Relaxed structures: P-3m1 Ta2C(01-11) on C2/c PrNbO4(010)

5 cells of Ta2C(01-11) on 3 of PrNbO4(010), with [10-1-1] along [100]; the film is strained by +0.9% and −3.0% in the plane and +1.1% along its normal. The learned potential PET-MAD placed the film on the substrate, for up to three pairs of terminations. DFT then relaxed up to 6 Å on each side of the interface, with the rest of the substrate held and the rest of the film rigid, and the same atoms of each slab alone.

The interface (25 C, 24 Nb, 96 O, 24 Pr and 50 Ta atoms), relaxed in r2SCAN+rVV10:
219
Lattice="-4.8233 5.4778 0 -10.7467 -5.4778 0 0 0 48" pbc="T T F"
O -10.426 -4.409 7.353
O -13.297 -1.049 7.352
O -8.107 -1.049 7.352
O -2.917 -1.049 7.352
O -10.059 1.069 7.353
O -4.869 1.069 7.353
Pr -11.864 -2.734 8.228
Pr -6.674 -2.734 8.228
Pr -6.308 2.744 8.228
Nb -14.275 0.007 8.47
Nb -9.085 0.007 8.47
Nb -3.895 0.007 8.47
O -10.306 -1.263 9.275
O -5.116 -1.263 9.275
O -13.045 1.27 9.276
O -7.855 1.27 9.276
O -2.665 1.27 9.276
O -4.75 4.215 9.275
O -10.895 -4.149 10.074
O -12.824 -1.324 10.074
O -7.634 -1.324 10.074
O -10.528 1.328 10.074
O -5.338 1.328 10.074
O -7.267 4.154 10.074
Nb -11.677 0.003 10.856
Nb -6.487 0.003 10.856
Nb -1.297 0.003 10.856
Pr -9.264 -2.735 11.167
Pr -8.897 2.743 11.167
Pr -3.707 2.743 11.167
O -10.498 -0.818 12.025
O -5.308 -0.818 12.025
O -12.862 0.819 12.023
O -7.672 0.819 12.023
O -2.482 0.819 12.023
O -4.941 4.66 12.025
O -10.666 -3.567 13.071
O -13.056 -1.91 13.071
O -7.866 -1.91 13.071
O -10.299 1.91 13.071
O -5.109 1.91 13.071
O -7.499 3.568 13.071
Pr -14.272 0 13.958
Pr -9.082 0 13.958
Pr -3.893 0 13.958
Nb -11.861 -2.739 14.217
Nb -6.671 -2.739 14.217
Nb -6.304 2.739 14.217
O -10.753 -1.425 15.052
O -5.563 -1.425 15.052
O -12.602 1.425 15.052
O -7.412 1.425 15.052
O -2.222 1.425 15.052
O -5.196 4.053 15.052
O -10.374 -4.053 15.798
O -13.348 -1.425 15.798
O -8.158 -1.425 15.798
O -2.968 -1.425 15.798
O -10.007 1.425 15.798
O -4.817 1.425 15.798
Nb -9.266 -2.739 16.633
Nb -8.899 2.739 16.633
Nb -3.709 2.739 16.633
Pr -11.677 0 16.892
Pr -6.487 0 16.892
Pr -1.297 0 16.892
O -8.071 -3.567 17.779
O -10.461 -1.91 17.779
O -5.271 -1.91 17.779
O -7.704 1.91 17.779
O -2.514 1.91 17.779
O -4.904 3.568 17.779
O -10.644 -4.649 18.76
O -13.078 -0.829 18.76
O -7.888 -0.829 18.76
O -2.698 -0.829 18.76
O -10.277 0.829 18.76
O -5.087 0.829 18.76
Pr -11.861 -2.739 19.646
Pr -6.671 -2.739 19.646
Pr -6.304 2.739 19.646
Nb -14.272 0 19.906
Nb -9.082 0 19.906
Nb -3.893 0 19.906
O -8.341 -4.164 20.741
O -10.19 -1.314 20.741
O -5 -1.314 20.741
O -7.975 1.314 20.741
O -2.785 1.314 20.741
O -4.634 4.164 20.741
O -10.936 -4.164 21.487
O -12.785 -1.314 21.487
O -7.595 -1.314 21.487
O -10.57 1.314 21.487
O -5.38 1.314 21.487
O -7.229 4.164 21.487
Nb -11.677 0 22.322
Nb -6.487 0 22.322
Nb -1.297 0 22.322
Pr -9.266 -2.739 22.581
Pr -8.899 2.739 22.581
Pr -3.709 2.739 22.581
O -10.483 -0.829 23.468
O -5.293 -0.829 23.468
O -12.872 0.829 23.468
O -7.682 0.829 23.468
O -2.492 0.829 23.468
O -4.926 4.649 23.468
O -10.698 -3.589 24.382
O -7.849 -1.893 24.415
O -10.36 1.9 24.436
O -13.054 -1.945 24.467
O -5.121 1.911 24.47
O -7.459 3.538 24.505
Pr -14.268 -0.003 25.317
Pr -9.105 0.014 25.306
Pr -3.867 0.016 25.352
Nb -11.846 -2.796 25.604
Nb -6.697 -2.718 25.598
Nb -6.266 2.724 25.669
O -10.67 -1.463 26.378
O -5.415 -1.526 26.381
O -7.908 -3.916 26.506
O -2.263 1.42 26.459
O -7.525 1.498 26.517
O -5.074 3.97 26.535
O -10.472 -4.083 27.017
O -8.056 -1.342 27.073
O -13.275 -1.431 27.173
O -2.812 -1.413 27.194
O -10.128 1.351 27.157
O -4.935 1.39 27.169
Nb -9.428 -2.543 27.821
Nb -8.894 2.716 27.767
Nb -3.743 2.775 27.928
Pr -6.575 0.004 28.319
Pr -1.16 0.071 28.26
Pr -11.935 0.152 28.322
O -10.978 -2.007 28.848
O -5.251 -1.864 28.877
O -9.105 -3.843 29.311
O -8.145 1.867 29.414
O -2.553 1.923 29.512
O -5.452 2.03 29.784
Ta -8.423 -2.308 30.695
Ta -3.933 3.287 30.66
Ta -11.583 -2.222 30.777
C -13.059 -0.723 30.835
Ta -6.996 3.215 30.804
Ta -5.41 -2.233 30.858
C -6.914 -0.754 30.9
C -5.518 4.756 30.867
C -10.004 -0.797 31.007
C -3.785 -0.777 30.962
Ta -9.803 -4.773 31.188
Ta -8.505 0.656 31.219
Ta -5.322 0.677 31.327
Ta -2.253 0.697 31.251
Ta -11.514 0.704 31.39
Ta -5.459 4.435 33.135
Ta -13.134 -1.055 33.166
Ta -9.997 -1.088 33.211
Ta -3.756 -1.071 33.2
Ta -6.901 -1.049 33.176
C -9.856 -5.014 33.359
C -11.571 0.427 33.435
C -5.342 0.44 33.417
C -2.214 0.436 33.386
C -8.455 0.457 33.368
Ta -11.417 -3.524 33.577
Ta -8.325 -3.498 33.578
Ta -10.011 1.967 33.615
Ta -6.915 1.981 33.552
Ta -3.784 1.972 33.578
Ta -14.668 0.188 35.54
Ta -11.554 0.188 35.54
Ta -8.44 0.188 35.54
Ta -5.326 0.188 35.54
Ta -2.212 0.188 35.54
C -11.429 -3.784 35.753
C -8.315 -3.784 35.753
C -10.024 1.694 35.753
C -6.91 1.694 35.753
C -3.796 1.694 35.753
Ta -13.015 -2.279 35.967
Ta -9.901 -2.279 35.967
Ta -6.787 -2.279 35.967
Ta -8.496 3.199 35.967
Ta -5.382 3.199 35.967
Ta -11.44 -4.049 37.944
Ta -8.326 -4.049 37.944
Ta -10.036 1.429 37.944
Ta -6.922 1.429 37.944
Ta -3.808 1.429 37.944
C -13.016 -2.544 38.143
C -9.902 -2.544 38.143
C -6.788 -2.544 38.143
C -8.498 2.934 38.143
C -5.384 2.934 38.143
Ta -14.594 -1.041 38.29
Ta -11.48 -1.041 38.29
Ta -8.366 -1.041 38.29
Ta -5.252 -1.041 38.29
Ta -2.138 -1.041 38.29
Ta -13.02 -2.697 40.261
Ta -9.906 -2.697 40.261
Ta -6.792 -2.697 40.261
Ta -8.502 2.781 40.261
Ta -5.387 2.781 40.261
C -11.476 -1.231 40.585
C -8.362 -1.231 40.585
C -5.248 -1.231 40.585
Ta -13.046 0.2 40.561
Ta -9.932 0.2 40.561
Ta -6.818 0.2 40.561
Ta -3.704 0.2 40.561
Ta -0.59 0.2 40.561
C -6.958 4.247 40.585
C -3.844 4.247 40.585

The strained slab of P-3m1 Ta2C(01-11) alone (25 C and 50 Ta atoms), relaxed in r2SCAN+rVV10:
75
Lattice="-4.8233 5.4778 0 -10.7467 -5.4778 0 0 0 23.04" pbc="T T F"
C -12.893 -0.615 6.646
C -9.779 -0.615 6.646
C -6.665 -0.615 6.646
C -3.551 -0.615 6.646
C -5.26 4.863 6.646
Ta -11.323 -2.087 6.695
Ta -8.209 -2.087 6.695
Ta -5.095 -2.087 6.695
Ta -6.804 3.391 6.695
Ta -3.69 3.391 6.695
Ta -9.629 -4.638 7.007
Ta -11.338 0.839 7.007
Ta -8.224 0.839 7.007
Ta -5.11 0.839 7.007
Ta -1.996 0.839 7.007
Ta -12.878 -0.855 8.966
Ta -9.764 -0.855 8.966
Ta -6.65 -0.855 8.966
Ta -3.536 -0.855 8.966
Ta -5.245 4.623 8.966
C -9.629 -4.831 9.148
C -11.339 0.647 9.148
C -8.225 0.647 9.148
C -5.111 0.647 9.148
C -1.997 0.647 9.148
Ta -11.204 -3.321 9.348
Ta -8.09 -3.321 9.348
Ta -9.799 2.157 9.348
Ta -6.685 2.157 9.348
Ta -3.571 2.157 9.348
Ta -14.447 0.372 11.307
Ta -11.333 0.372 11.307
Ta -8.219 0.372 11.307
Ta -5.105 0.372 11.307
Ta -1.991 0.372 11.307
C -11.209 -3.6 11.521
C -8.095 -3.6 11.521
C -9.804 1.878 11.521
C -6.69 1.878 11.521
C -3.576 1.878 11.521
Ta -12.794 -2.094 11.735
Ta -9.68 -2.094 11.735
Ta -6.566 -2.094 11.735
Ta -8.275 3.384 11.735
Ta -5.161 3.384 11.735
Ta -11.22 -3.865 13.711
Ta -8.106 -3.865 13.711
Ta -9.815 1.613 13.711
Ta -6.701 1.613 13.711
Ta -3.587 1.613 13.711
C -12.796 -2.36 13.91
C -9.682 -2.36 13.91
C -6.568 -2.36 13.91
C -8.277 3.118 13.91
C -5.163 3.118 13.91
Ta -14.374 -0.857 14.057
Ta -11.26 -0.857 14.057
Ta -8.146 -0.857 14.057
Ta -5.032 -0.857 14.057
Ta -1.918 -0.857 14.057
Ta -12.8 -2.513 16.029
Ta -9.686 -2.513 16.029
Ta -6.572 -2.513 16.029
Ta -8.281 2.965 16.029
Ta -5.167 2.965 16.029
Ta -12.825 0.384 16.328
Ta -9.711 0.384 16.328
Ta -6.597 0.384 16.328
Ta -3.483 0.384 16.328
Ta -0.369 0.384 16.328
C -14.37 -1.047 16.352
C -11.256 -1.047 16.352
C -8.142 -1.047 16.352
C -5.028 -1.047 16.352
C -6.737 4.431 16.352
